Relaxed crystal structures

CsAu2Bi2 (P21/m), relaxed in r2SCAN+rVV10:
{"group": "P2_1/m", "cell": {"a": 5.166, "b": 4.951, "c": 11.563, "beta": 92.13}, "sites": [["Cs", "2e", 0.2347, 0.25, 0.2453], ["Au", "2e", 0.2538, 0.25, 0.63], ["Au", "2e", 0.8282, 0.25, 1], ["Bi", "2e", 0.3126, 0.25, 0.8828], ["Bi", "2e", 0.7461, 0.25, 0.5007]]}

Cs2Au3Bi5 (Ibam), relaxed in r2SCAN+rVV10:
{"group": "Ibam", "cell": {"a": 11.507, "b": 14.787, "c": 7.428}, "sites": [["Cs", "8j", 0.2476, 0.1272, 0], ["Au", "4a", 0, 0, 0.25], ["Au", "8j", 0.1118, 0.376, 0], ["Bi", "4b", 0.5, 0, 0.25], ["Bi", "8g", 0, 0.2514, 0.25], ["Bi", "8j", 0.1351, 0.8902, 0]]}

CsAu2Bi2 (I4/mmm), relaxed in r2SCAN+rVV10:
{"group": "I4/mmm", "cell": {"a": 5.127, "c": 11.642}, "sites": [["Cs", "2a", 0, 0, 0], ["Au", "4d", 0, 0.5, 0.25], ["Bi", "4e", 0, 0, 0.3638]]}

CsAu2Bi2 (C2/m), relaxed in r2SCAN+rVV10:
{"group": "I2/m", "cell": {"a": 5.339, "b": 4.754, "c": 11.919, "beta": 94.14}, "sites": [["Cs", "2a", 0, 0, 0], ["Au", "4i", 0.4023, 0, 0.2442], ["Bi", "4i", 0.9231, 0, 0.3574]]}
